Relaxed structures from a DFT study of one N2 molecule in organosilicate glass (SiCOH) with two methyl groups to three Si (modelled as Si27C18O45H54)

They can include metastable forms, forms that only their symmetry keeps from distorting, and reference structures, such as a clean host or a free molecule. Many lattices were held, and may come from another functional. Learned potentials proposed many of the starting structures, and made any amorphous part.

A cell of the film with one added N2 (18 C, 54 H, 2 N, 45 O and 27 Si atoms), relaxed in r2SCAN+rVV10:
146
Lattice="12.579 0.0609 0.2249 0.062 11.8359 0.0011 0.2299 -0.0009 12.4264" pbc="T T T"
O 0.993 9.764 0.119
O 8.227 11.151 0.318
H 2.956 4.213 0.381
H 7.358 8.172 0.434
Si 2.507 9.223 0.353
O 11.922 0.104 0.48
C 6.507 8.858 0.516
Si 4.389 11.736 0.533
H 9.214 6.197 0.659
O 3.442 10.465 0.813
Si 2.189 1.957 1.014
O 3.652 1.258 1.102
H 11.554 3 1.115
H 1.317 4.227 1.066
C 2.313 3.778 1.15
H 5.712 6.131 1.232
H 5.76 8.399 1.172
C 10.908 9.379 1.155
Si 7.051 10.473 1.219
Si 12.345 10.509 1.155
O 5.804 11.525 1.281
H 9.81 4.716 1.419
H 10.808 6.176 1.429
H 2.067 7.017 1.377
H 5.371 4.402 1.458
C 9.781 5.807 1.509
H 10.008 9.889 1.499
C 2.534 7.957 1.69
H 11.095 8.517 1.802
C 5.264 5.396 1.903
H 4.199 5.619 1.974
H 3.554 7.739 2.018
H 2.714 4.04 2.131
O 1.232 1.421 2.2
H 9.032 1.875 2.523
O 0.266 10.796 2.457
H 1.989 8.334 2.563
O 7.652 10.289 2.716
Si 9.012 6.278 3.112
O 8.553 7.834 3.096
Si 0.463 0.391 3.166
O 7.694 5.348 3.377
Si 6.071 5.447 3.544
C 8.858 1.708 3.593
H 8.444 0.702 3.699
O 11.635 1.131 3.792
Si 8.236 9.259 3.826
H 8.104 2.432 3.922
H 2.895 5.342 3.902
H 10.556 10.072 3.892
H 1.141 5.35 4.193
O 10.084 6.043 4.329
O 5.691 6.844 4.309
O 1.389 0.139 4.47
Si 10.43 1.942 4.506
O 5.555 4.21 4.457
O 10.834 3.529 4.55
C 9.759 9.901 4.621
C 2.123 5.39 4.675
O 7.062 9.012 4.944
O 2.044 2.575 5.239
H 2.224 6.364 5.167
H 9.593 10.827 5.176
H 5.119 1.347 5.31
H 10.114 9.143 5.33
Si 10.35 4.84 5.377
Si 6.415 7.647 5.519
Si 1.639 1.095 5.749
H 6.787 1.74 5.763
Si 2.328 4.043 5.909
C 5.736 1.893 6.03
Si 5.37 3.686 5.995
O 10.336 1.445 6.063
O 7.612 6.733 6.117
O 8.978 4.493 6.18
O 11.516 5.273 6.425
O 3.85 4.038 6.502
H 7.393 11.072 6.477
O 0.284 1.118 6.613
O 2.811 0.508 6.686
H 0.229 7.73 6.689
O 5.342 7.932 6.681
H 11.801 9.229 6.732
O 6.42 4.504 6.95
Si 7.811 5.342 6.95
H 5.578 1.453 7.017
O 1.242 4.227 7.121
Si 11.377 1.568 7.3
O 4.076 10.118 7.255
H 8.768 10.344 7.324
H 8.438 0.252 7.42
C 7.996 11.118 7.389
C 12.172 8.496 7.457
Si 12.237 4.502 7.685
H 11.313 7.943 7.847
O 1.511 10.395 7.805
Si 2.934 11.139 7.764
O 11.444 3.082 7.864
Si 4.873 8.869 7.902
O 10.868 0.534 8.426
Si 0.508 9.348 8.537
C 8.358 5.78 8.643
H 9.243 6.421 8.563
O 6.144 9.421 8.738
H 4.071 2.796 8.826
O 3.916 8.021 8.875
Si 6.941 10.845 8.856
O 5.816 0.241 8.988
H 8.622 4.904 9.241
H 7.588 6.353 9.169
O 3.292 11.688 9.242
C 12.103 5.399 9.278
H 12.593 6.374 9.269
H 2.489 5.426 9.506
O 1.361 8.364 9.509
H 11.061 5.527 9.585
O 12.031 10.264 9.66
Si 11.43 11.749 9.839
Si 4.512 0.635 9.884
C 4.232 2.448 9.852
H 12.601 4.788 10.039
Si 2.8 7.805 10.036
H 8.051 2.06 10.151
O 7.798 10.759 10.233
H 5.083 2.999 10.261
O 12.488 0.926 10.438
H 3.337 2.704 10.429
C 2.695 6.009 10.41
H 3.651 5.663 10.816
O 10.186 11.661 10.848
H 1.912 5.795 11.144
C 7.97 1.645 11.163
N 6.358 5.067 11.182
Si 8.619 11.736 11.24
O 4.795 0.056 11.371
O 3.264 8.64 11.355
H 6.925 1.716 11.479
N 7.35 4.838 11.63
H 8.558 2.275 11.838
H 6.296 8.979 11.947
Si 12.694 1.336 12.001
O 1.713 1.511 12.028
H 12.114 3.746 11.967
H 10.684 2.731 12.18
C 11.737 2.843 12.457
H 10.949 9.016 12.565

A cell of the film (18 C, 54 H, 45 O and 27 Si atoms), relaxed in r2SCAN+rVV10:
144
Lattice="12.579 0.0609 0.2249 0.062 11.8359 0.0011 0.2299 -0.0009 12.4264" pbc="T T T"
C 11.424 2.732 0.227
H 7.457 8.263 0.226
C 6.57 8.898 0.327
O 0.942 9.475 0.259
O 8.146 11.29 0.284
O 12.194 11.835 0.334
Si 2.536 9.197 0.381
H 2.906 4.313 0.454
Si 4.345 11.785 0.469
H 9.044 5.888 0.701
O 3.275 10.605 0.696
H 5.831 8.354 0.923
O 3.672 1.34 1.029
Si 2.201 2.029 1.001
H 6.038 6.119 1.149
C 10.795 9.479 1.1
Si 12.348 10.441 1.138
Si 7.013 10.49 1.142
H 11.622 2.894 1.293
C 2.347 3.835 1.264
H 1.357 4.299 1.325
H 5.571 4.42 1.347
H 10.668 6.239 1.316
O 5.709 11.462 1.268
H 9.945 10.092 1.405
C 9.734 5.711 1.533
H 9.953 4.64 1.566
H 2.418 7.037 1.561
H 4.406 5.705 1.691
C 5.457 5.426 1.767
C 2.834 8.029 1.771
H 10.857 8.607 1.757
H 3.894 7.914 2.015
O 1.251 1.386 2.139
H 2.869 4.026 2.205
O 0.202 10.805 2.44
H 9.028 1.907 2.492
O 7.607 10.241 2.634
H 2.336 8.415 2.667
O 8.509 7.787 3.035
Si 0.446 0.402 3.123
Si 8.994 6.241 3.129
O 7.704 5.295 3.471
Si 6.074 5.423 3.496
H 8.464 0.7 3.647
C 8.856 1.718 3.558
O 11.643 1.202 3.744
Si 8.197 9.223 3.752
H 10.508 10.078 3.801
H 8.086 2.42 3.896
H 2.853 5.42 3.908
H 1.095 5.379 4.17
O 5.45 4.162 4.306
O 5.675 6.786 4.315
O 1.357 0.141 4.435
O 10.073 6.079 4.35
Si 10.42 1.969 4.482
C 9.721 9.881 4.535
O 10.789 3.561 4.561
C 2.068 5.423 4.668
O 7.041 8.971 4.888
H 9.539 10.799 5.1
H 5.018 1.29 5.159
O 1.953 2.592 5.183
H 2.135 6.381 5.196
H 10.1 9.126 5.234
Si 10.344 4.878 5.403
Si 6.385 7.629 5.51
H 6.7 1.66 5.575
Si 1.597 1.104 5.711
Si 5.313 3.625 5.849
C 5.657 1.828 5.866
Si 2.282 4.045 5.867
O 10.327 1.437 6.029
O 7.56 6.738 6.187
O 9.004 4.552 6.26
O 3.819 3.996 6.413
O 11.547 5.302 6.41
H 7.38 11.052 6.414
O 2.788 0.547 6.641
O 0.257 1.097 6.598
O 5.299 7.98 6.645
O 6.391 4.423 6.776
H 5.516 1.388 6.856
H 12.669 7.921 6.946
H 11.641 9.357 6.883
Si 7.737 5.308 6.96
O 1.243 4.223 7.121
O 4.084 10.187 7.243
H 8.416 0.281 7.313
Si 11.355 1.574 7.276
H 8.775 10.376 7.269
C 7.991 11.139 7.318
C 12.077 8.61 7.557
Si 12.237 4.509 7.674
Si 2.934 11.203 7.744
O 11.429 3.095 7.817
O 1.524 10.436 7.819
Si 4.868 8.924 7.878
H 11.255 8.043 8.004
O 10.841 0.562 8.422
Si 0.504 9.434 8.588
C 8.044 5.601 8.749
O 6.153 9.466 8.703
H 4.147 2.89 8.809
Si 6.953 10.892 8.801
O 5.831 0.293 8.926
H 8.833 6.347 8.887
O 3.909 8.094 8.865
H 7.138 5.984 9.232
O 3.302 11.795 9.204
H 8.344 4.682 9.264
C 12.064 5.401 9.267
H 12.58 6.363 9.28
H 2.483 5.468 9.44
H 11.009 5.563 9.509
O 1.357 8.42 9.53
O 12.094 10.393 9.746
Si 4.546 0.709 9.839
C 4.302 2.528 9.832
Si 11.426 11.858 9.861
H 7.966 2.087 10.009
Si 2.8 7.841 10.026
H 12.497 4.778 10.057
O 7.827 10.837 10.171
H 5.161 3.062 10.251
O 12.442 1.108 10.416
H 3.409 2.787 10.41
C 2.703 6.034 10.35
H 3.666 5.682 10.736
O 10.182 11.762 10.876
C 7.947 1.746 11.051
H 1.933 5.801 11.094
Si 8.597 11.838 11.197
O 4.832 0.105 11.319
H 6.923 1.842 11.422
O 3.275 8.628 11.37
H 8.576 2.422 11.639
H 6.384 9.061 11.754
Si 12.721 1.379 11.999
O 1.719 1.691 11.985
H 11.812 3.678 12.128
H 10.599 2.46 12.549
H 10.837 9.131 12.504

A cell of the film with one added N2 (18 C, 54 H, 2 N, 45 O and 27 Si atoms), relaxed in r2SCAN+rVV10:
146
Lattice="12.1381 -0.1756 0.0355 -0.1779 12.2876 0.3125 0.0369 0.3095 12.2571" pbc="T T T"
H 10.799 5.117 0.329
C 4.407 10.593 0.549
H 9.251 3.145 0.604
H 3.938 9.602 0.583
O 1.9 11.829 0.687
C 9.805 2.224 0.796
H 9.083 1.416 0.956
Si 10.644 9.302 1
H 5.406 10.518 0.986
O 4.111 1.041 1.06
O 7.108 4.537 1.083
O 4.685 6.859 1.213
Si 5.515 1.796 1.268
H 11.997 4.3 1.331
C 11.33 5.165 1.284
O 11.699 10.522 1.273
H 8.601 10.614 1.345
Si 0.126 6.904 1.443
H 8.267 8.874 1.36
Si 3.335 11.81 1.418
H 10.356 2.36 1.732
O 11.221 7.955 1.686
C 8.979 9.643 1.68
O 6.638 0.72 1.753
H 10.586 5.073 2.083
O 5.438 2.983 2.379
Si 6.539 4.188 2.591
O 1.071 6.762 2.755
Si 4.968 6.813 2.796
H 8.981 9.651 2.773
O 3.14 11.473 2.997
O 5.764 5.473 3.2
O 5.874 8.096 3.204
O 6.438 10.667 3.234
O 8.653 0.036 3.281
H 8.475 2.857 3.314
O 2.168 9.074 3.369
Si 6.872 12.221 3.417
H 11.536 12.104 3.549
O 3.575 6.839 3.611
C 7.901 3.699 3.713
Si 2.104 7.495 3.744
H 8.585 4.54 3.874
H 11.046 10.46 3.943
H 1.536 1.107 3.977
H 0.28 2.35 4.078
Si 5.885 9.424 4.115
Si 2.945 10.303 4.085
H 1.984 2.795 4.245
H 10.876 6.005 4.344
C 11.109 11.479 4.336
O 6.312 0.562 4.399
C 1.242 2.027 4.49
O 4.384 9.763 4.61
H 7.509 3.397 4.689
H 10.782 7.73 4.721
Si 9.463 12.066 4.878
C 10.892 6.733 5.161
H 11.809 11.454 5.178
O 1.603 7.337 5.264
O 9.703 1.19 5.373
O 6.818 9.22 5.417
O 2.145 10.838 5.376
H 10.02 6.548 5.798
O 8.79 10.924 5.821
O 4.234 0.106 5.941
Si 5.822 0.389 5.95
H 10.156 4.153 6.063
Si 0.313 6.793 6.097
N 7.09 6.074 6.197
Si 1.153 1.812 6.328
H 5.666 2.778 6.448
O 0.627 5.246 6.501
Si 7.501 10.229 6.518
H 3.738 5.523 6.718
Si 2.716 11.597 6.716
O 1.79 0.408 6.84
Si 10.175 1.824 6.799
O 11.776 1.652 6.947
C 6.145 1.913 6.921
C 9.728 3.603 6.906
H 8.648 3.769 6.914
O 6.418 11.387 6.907
H 7.214 2.106 7.031
O 1.983 3.025 7.032
N 6.639 6.185 7.207
O 0.204 7.711 7.428
Si 1.663 4.53 7.543
H 8.701 8.458 7.632
C 3.239 5.471 7.692
H 10.151 4.025 7.825
H 3.768 9.652 7.758
H 5.719 1.806 7.925
O 9.427 0.98 7.97
H 3.062 6.497 8.035
C 8.006 9.236 7.967
C 3.049 10.415 8.078
H 3.925 4.993 8.4
H 7.144 8.749 8.428
H 2.13 9.912 8.392
H 8.518 9.837 8.721
O 0.856 4.439 8.955
H 9.725 6.894 8.991
Si 12.046 7.718 9.041
H 3.461 10.931 8.951
O 11.772 9.31 9.27
Si 9.447 0.381 9.473
H 7.156 4.19 9.577
H 10.842 5.643 9.57
C 10.61 6.712 9.61
H 6.982 11.781 9.622
O 1.264 7.487 9.806
O 10.111 11.274 9.764
H 2.087 1.761 10.025
H 3.349 3 10.146
H 6.291 7.644 10.068
H 7.197 1.019 10.216
O 10.194 1.438 10.449
H 8.098 5.44 10.399
Si 11.234 10.312 10.404
C 7.548 12.362 10.359
Si 1.135 3.974 10.488
C 7.679 4.435 10.509
C 2.404 2.652 10.58
H 8.508 3.729 10.619
H 10.347 6.976 10.64
O 0.303 11.389 10.994
C 6.175 7.92 11.121
O 11.84 3.352 11.15
Si 1.857 6.89 11.18
O 3.434 7.22 11.196
H 5.932 8.985 11.171
O 1.628 5.296 11.304
H 7.543 11.809 11.306
H 2.605 2.362 11.614
O 5.196 5.296 11.628
H 7.142 7.768 11.614
O 10.589 9.441 11.626
Si 10.998 2.08 11.701
H 4.544 11.184 11.752
Si 6.496 4.348 11.91
Si 4.862 6.878 11.877
O 6.007 2.795 12.123
O 12.062 1 12.285
O 1.11 7.597 12.43
Si 0.411 12.002 12.503

A cell of the film with one added N2 (18 C, 54 H, 2 N, 45 O and 27 Si atoms), relaxed in r2SCAN+rVV10:
146
Lattice="12.1381 -0.1756 0.0355 -0.1779 12.2876 0.3125 0.0369 0.3095 12.2571" pbc="T T T"
H 10.715 5.235 0.298
H 3.921 9.596 0.594
C 4.402 10.581 0.553
H 9.267 3.131 0.666
O 1.915 11.862 0.676
C 9.85 2.221 0.832
O 4.157 1.037 1.048
H 9.153 1.398 1.023
Si 10.637 9.366 0.951
H 5.401 10.497 0.99
O 7.11 4.557 1.121
O 4.696 6.885 1.217
H 8.248 8.957 1.238
O 11.691 10.585 1.228
Si 5.563 1.781 1.282
H 11.885 4.356 1.275
C 11.253 5.245 1.25
H 8.598 10.694 1.263
Si 0.092 6.957 1.428
Si 3.348 11.82 1.413
C 8.957 9.713 1.592
H 10.44 2.369 1.743
N 2.086 3.402 1.702
O 11.205 8.026 1.658
O 6.678 0.703 1.775
N 2.811 4.233 1.842
H 10.51 5.164 2.051
O 5.473 2.955 2.405
Si 6.531 4.197 2.622
H 8.927 9.703 2.684
O 1.018 6.804 2.753
Si 4.94 6.816 2.804
O 3.144 11.498 2.993
O 5.71 5.462 3.216
O 5.859 8.082 3.236
O 6.434 10.652 3.249
O 8.672 -0.013 3.321
H 8.492 2.919 3.371
O 2.139 9.113 3.361
Si 6.891 12.197 3.442
H 11.516 11.814 3.515
O 3.533 6.867 3.591
Si 2.068 7.532 3.731
C 7.89 3.745 3.763
H 8.551 4.601 3.938
H 0.698 1.271 4.019
H 10.925 10.243 4.03
Si 5.864 9.418 4.134
Si 2.93 10.331 4.08
H 2.307 1.958 4.254
H 0.886 3.011 4.316
H 10.874 5.964 4.346
O 6.331 0.545 4.422
C 11.076 11.277 4.358
C 1.262 2.015 4.581
O 4.361 9.771 4.609
H 7.486 3.429 4.729
H 10.755 7.687 4.724
Si 9.484 11.992 4.911
C 10.882 6.691 5.163
H 11.803 11.25 5.176
O 1.577 7.378 5.254
O 9.815 1.128 5.372
O 6.788 9.221 5.442
O 2.137 10.877 5.372
H 10.018 6.493 5.806
O 4.233 0.124 5.949
O 8.767 10.911 5.893
Si 5.825 0.388 5.971
H 10.234 4.111 5.967
Si 0.313 6.777 6.087
Si 1.175 1.795 6.407
H 5.693 2.781 6.456
O 0.68 5.232 6.455
Si 7.467 10.212 6.56
Si 2.728 11.593 6.727
Si 10.21 1.816 6.795
C 9.773 3.6 6.816
H 8.696 3.783 6.785
H 3.794 5.518 6.756
O 1.81 0.387 6.911
C 6.159 1.913 6.936
O 6.39 11.377 6.947
O 11.803 1.652 7.036
H 7.229 2.095 7.058
O 2.018 3.017 7.082
O 0.192 7.67 7.432
Si 1.688 4.539 7.539
H 10.176 4.051 7.731
C 3.258 5.488 7.711
H 8.629 8.409 7.652
H 3.805 9.618 7.677
H 5.721 1.814 7.936
O 9.404 1.027 7.966
H 3.063 6.52 8.022
C 7.938 9.186 7.997
C 3.092 10.366 8.039
H 7.058 8.695 8.419
H 2.18 9.85 8.353
H 3.918 5.03 8.458
H 8.437 9.757 8.783
O 0.84 4.488 8.929
H 3.521 10.851 8.922
H 9.728 6.925 9.019
Si 12.049 7.733 9.038
O 11.787 9.334 9.223
Si 9.441 0.396 9.457
H 7.196 4.253 9.61
H 10.832 5.68 9.63
C 10.611 6.752 9.643
H 6.995 11.747 9.57
O 10.16 11.324 9.716
O 1.274 7.527 9.807
H 2.067 1.809 9.96
H 6.304 7.617 10.075
H 7.181 0.942 10.232
H 3.321 3.047 10.151
C 7.551 12.305 10.331
Si 11.268 10.347 10.357
O 10.134 1.458 10.466
Si 1.096 4.007 10.461
H 8.124 5.491 10.468
C 2.367 2.683 10.55
C 7.708 4.483 10.553
H 8.539 3.779 10.656
H 10.351 7.046 10.665
O 0.35 11.4 10.956
O 11.793 3.39 11.107
C 6.174 7.904 11.123
Si 1.847 6.911 11.18
O 3.431 7.206 11.207
H 5.928 8.97 11.157
O 1.583 5.323 11.29
H 7.564 11.71 11.252
H 2.543 2.359 11.579
H 7.137 7.763 11.627
O 10.605 9.487 11.578
Si 10.988 2.103 11.683
O 5.197 5.286 11.662
H 4.542 11.164 11.754
Si 6.516 4.362 11.943
Si 4.86 6.873 11.89
O 6.062 2.798 12.147
O 12.096 1.039 12.203
O 1.107 7.624 12.431
Si 0.435 12.038 12.457

A cell of the film with one added N2 (18 C, 54 H, 2 N, 45 O and 27 Si atoms), relaxed in r2SCAN+rVV10:
146
Lattice="12.1381 -0.1756 0.0355 -0.1779 12.2876 0.3125 0.0369 0.3095 12.2571" pbc="T T T"
O 12.056 0.63 0.179
O 1.197 7.185 0.217
H 10.853 5.113 0.355
H 4.007 9.559 0.449
C 4.455 10.561 0.425
Si 0.381 11.621 0.371
H 9.331 3.152 0.626
O 1.925 11.733 0.748
C 9.855 2.219 0.842
H 5.468 10.493 0.83
H 9.108 1.431 0.991
O 4.137 0.96 1.076
O 7.175 4.421 1.089
Si 10.75 9.162 1.19
Si 5.552 1.694 1.273
H 12.051 4.201 1.274
C 11.418 5.091 1.292
O 4.653 6.635 1.281
O 11.732 10.45 1.416
Si 3.4 11.712 1.394
Si 0.278 6.78 1.501
H 8.632 10.328 1.558
O 6.656 0.596 1.746
H 8.432 8.575 1.674
H 10.385 2.353 1.79
O 11.439 7.86 1.855
C 9.096 9.409 1.927
H 10.701 4.983 2.113
O 5.507 2.874 2.392
Si 6.633 4.054 2.603
O 1.241 6.54 2.787
Si 5.04 6.646 2.844
H 9.137 9.473 3.019
O 3.309 11.291 2.957
O 5.895 5.343 3.244
O 5.941 7.955 3.162
O 6.48 10.516 3.168
H 11.703 -0.018 3.265
H 8.527 2.66 3.339
O 2.317 8.888 3.317
Si 6.845 12.077 3.412
H 0.099 2.408 3.469
H 1.47 3.511 3.655
C 8.002 3.544 3.708
O 3.697 6.659 3.74
O 8.435 12.232 3.651
H 8.729 4.357 3.812
Si 2.227 7.333 3.781
H 11.184 10.578 3.916
Si 3.06 10.133 4.044
Si 5.969 9.277 4.082
C 0.591 3.097 4.162
C 11.146 11.584 4.34
O 6.187 0.343 4.37
H 12.044 3.75 4.403
H 10.902 6.204 4.405
O 4.483 9.607 4.625
H 7.62 3.309 4.705
H 10.837 7.914 4.844
Si 9.46 12.009 4.907
C 10.937 6.901 5.248
H 11.838 11.602 5.186
O 1.676 7.273 5.289
O 6.951 9.084 5.349
O 2.192 10.683 5.279
O 1.992 0.949 5.362
O 9.6 1.113 5.441
Si 1.079 2.236 5.716
O 8.902 10.788 5.829
H 10.066 6.707 5.885
Si 5.81 0.178 5.958
H 10.139 4.097 6.222
Si 0.36 6.912 6.172
Si 2.467 11.904 6.333
H 5.656 2.579 6.371
O 4.071 12.106 6.44
Si 7.6 10.072 6.487
O 11.916 1.575 6.611
O 1.977 3.193 6.682
O 0.543 5.388 6.705
Si 10.306 1.711 6.785
H 3.737 5.637 6.801
C 6.169 1.74 6.854
H 7.243 1.946 6.871
O 6.509 11.223 6.871
C 9.82 3.465 7.056
H 8.74 3.584 7.183
Si 1.675 4.544 7.528
O 0.345 7.913 7.45
H 9.079 8.623 7.737
C 3.247 5.47 7.766
H 5.813 1.676 7.887
C 8.093 9.059 7.934
H 0.615 11.532 7.868
O 9.82 0.781 8.018
H 10.315 3.84 7.958
C 1.706 11.528 7.956
H 7.382 8.244 8.097
H 3.08 6.446 8.23
N 4.515 8.871 8.242
H 2 10.546 8.334
H 3.937 4.906 8.405
H 1.981 12.278 8.705
O 0.959 4.154 8.934
H 9.89 6.727 8.886
H 8.175 9.647 8.852
Si -0.002 7.91 9.032
N 4.491 9.704 8.979
H 11.082 5.532 9.43
O 11.716 9.264 9.41
Si 9.531 0.319 9.538
C 10.771 6.578 9.518
H 7.018 11.911 9.499
H 7.239 4.118 9.581
O 1.358 7.522 9.84
C 7.73 0.252 9.907
H 7.279 1.249 9.891
O 9.977 11.116 10.046
H 2.23 1.639 10.244
H 3.472 2.906 10.288
H 6.487 7.674 10.28
H 8.21 5.313 10.449
O 10.273 1.353 10.541
Si 1.231 3.858 10.507
C 7.759 4.318 10.525
H 8.565 3.585 10.624
H 10.466 6.763 10.555
Si 11.184 10.203 10.594
C 2.524 2.577 10.728
O 0.244 11.33 11.122
O 11.945 3.255 11.202
O 1.689 5.251 11.213
Si 1.951 6.841 11.179
O 3.537 7.141 11.197
H 7.389 12.127 11.222
C 6.3 7.837 11.346
H 6.082 8.899 11.491
O 5.275 5.196 11.617
H 4.547 11.181 11.634
Si 11.067 2.02 11.784
H 2.709 2.368 11.784
O 10.654 9.271 11.822
Si 6.562 4.236 11.916
Si 4.928 6.763 11.938
H 7.226 7.607 11.887
O 6.052 2.692 12.13

A cell of the film with one added N2 (18 C, 54 H, 2 N, 45 O and 27 Si atoms), relaxed in r2SCAN+rVV10:
146
Lattice="12.1381 -0.1756 0.0355 -0.1779 12.2876 0.3125 0.0369 0.3095 12.2571" pbc="T T T"
H 10.845 5.166 0.275
H 4.076 9.63 0.544
C 4.532 10.626 0.5
O 2.029 11.859 0.529
H 9.316 3.115 0.699
C 9.919 2.225 0.894
O 4.219 1.065 1.018
O 7.199 4.585 1.045
Si 10.758 9.35 0.991
H 5.526 10.571 0.95
H 9.241 1.397 1.126
Si 5.612 1.836 1.244
C 11.368 5.205 1.234
O 4.632 6.813 1.173
O 11.856 10.539 1.238
H 12.02 4.33 1.29
H 8.357 9.042 1.3
Si 3.428 11.838 1.332
Si 0.193 6.924 1.412
H 8.788 10.758 1.385
O 11.308 7.991 1.674
C 9.105 9.75 1.674
O 6.734 0.795 1.8
H 10.518 2.42 1.79
H 10.615 5.127 2.027
O 5.497 3.058 2.312
Si 6.61 4.249 2.548
O 1.134 6.744 2.724
Si 4.993 6.851 2.739
H 9.083 9.701 2.766
O 3.15 11.486 2.893
O 5.852 5.551 3.148
O 5.869 8.177 3.067
Si 7.073 -0.02 3.154
O 6.453 10.727 3.217
H 8.513 2.892 3.322
O 2.18 9.082 3.301
O 8.667 0.041 3.41
O 3.634 6.885 3.609
H 11.469 11.745 3.625
C 7.932 3.736 3.706
Si 2.145 7.51 3.711
H 8.619 4.565 3.906
H 1.687 1.771 4.009
Si 5.877 9.46 4.044
Si 2.94 10.333 3.995
H 12.077 1.398 4.21
N 3.193 4.046 4.209
H 10.851 10.21 4.221
H 10.936 5.954 4.328
O 6.288 0.592 4.43
H 0.667 3.173 4.372
O 4.378 9.806 4.541
C 11.021 11.257 4.494
C 0.806 2.103 4.569
H 10.819 7.689 4.641
H 7.49 3.427 4.659
N 4.039 3.631 4.799
Si 9.433 12.005 5.025
C 10.936 6.711 5.119
O 1.637 7.367 5.231
O 6.795 9.194 5.344
O 2.119 10.886 5.262
H 11.756 11.256 5.305
O 9.762 1.126 5.509
H 10.062 6.538 5.755
O 4.135 0.21 5.889
Si 5.739 0.381 5.96
O 8.674 10.935 5.985
H 10.141 4.12 6.074
Si 0.354 6.809 6.065
Si 1.007 1.831 6.383
O 0.679 5.265 6.469
Si 7.356 10.174 6.537
H 5.792 2.746 6.596
Si 2.639 11.639 6.623
O 1.66 0.393 6.749
H 8.574 3.772 6.83
H 3.789 5.533 6.767
Si 10.125 1.837 6.929
C 9.653 3.613 6.911
O 6.215 11.291 6.874
C 6.145 1.81 7.037
O 1.956 3.003 7.007
O 11.718 1.703 7.196
H 7.216 1.877 7.238
O 0.229 7.729 7.394
Si 1.678 4.518 7.525
H 3.742 9.714 7.649
C 3.267 5.433 7.723
H 8.555 8.424 7.679
H 10.006 4.086 7.835
H 5.637 1.683 8.001
C 7.76 9.117 7.973
C 2.985 10.44 7.966
O 9.328 1.048 8.105
H 3.081 6.44 8.111
H 2.078 9.895 8.238
H 6.884 8.527 8.256
H 3.936 4.922 8.425
H 8.108 9.68 8.842
O 0.846 4.447 8.922
H 3.35 10.949 8.864
H 9.753 6.926 8.953
Si -0.064 7.919 8.972
O 11.806 9.336 9.237
H 10.861 5.676 9.547
Si 9.412 0.346 9.562
H 7.301 4.17 9.553
C 10.633 6.746 9.579
O 10.099 11.258 9.735
H 6.95 11.736 9.709
O 1.289 7.504 9.774
H 2.121 1.783 9.988
H 3.349 3.055 10.122
H 6.417 7.712 10.137
H 7.181 0.902 10.412
H 8.167 5.489 10.354
Si 11.263 10.341 10.37
C 2.412 2.679 10.548
Si 1.117 3.978 10.454
C 7.793 4.469 10.486
C 7.533 12.264 10.472
O 10.167 1.347 10.587
H 8.652 3.808 10.633
H 10.368 7.018 10.606
O 0.319 11.456 10.926
O 11.82 3.335 11.099
Si 1.886 6.887 11.138
O 3.477 7.16 11.112
C 6.225 7.934 11.19
O 1.596 5.304 11.272
H 5.976 8.995 11.276
H 7.559 11.64 11.373
H 2.616 2.39 11.582
O 5.277 5.285 11.585
O 10.67 9.474 11.62
Si 11.04 2.065 11.747
H 7.158 7.76 11.74
H 4.678 11.203 11.699
Si 4.888 6.853 11.842
Si 6.599 4.369 11.875
O 6.143 2.807 12.097
O 0.032 1.209 12.259
O 1.188 7.617 12.404
Si 0.512 12.037 12.44
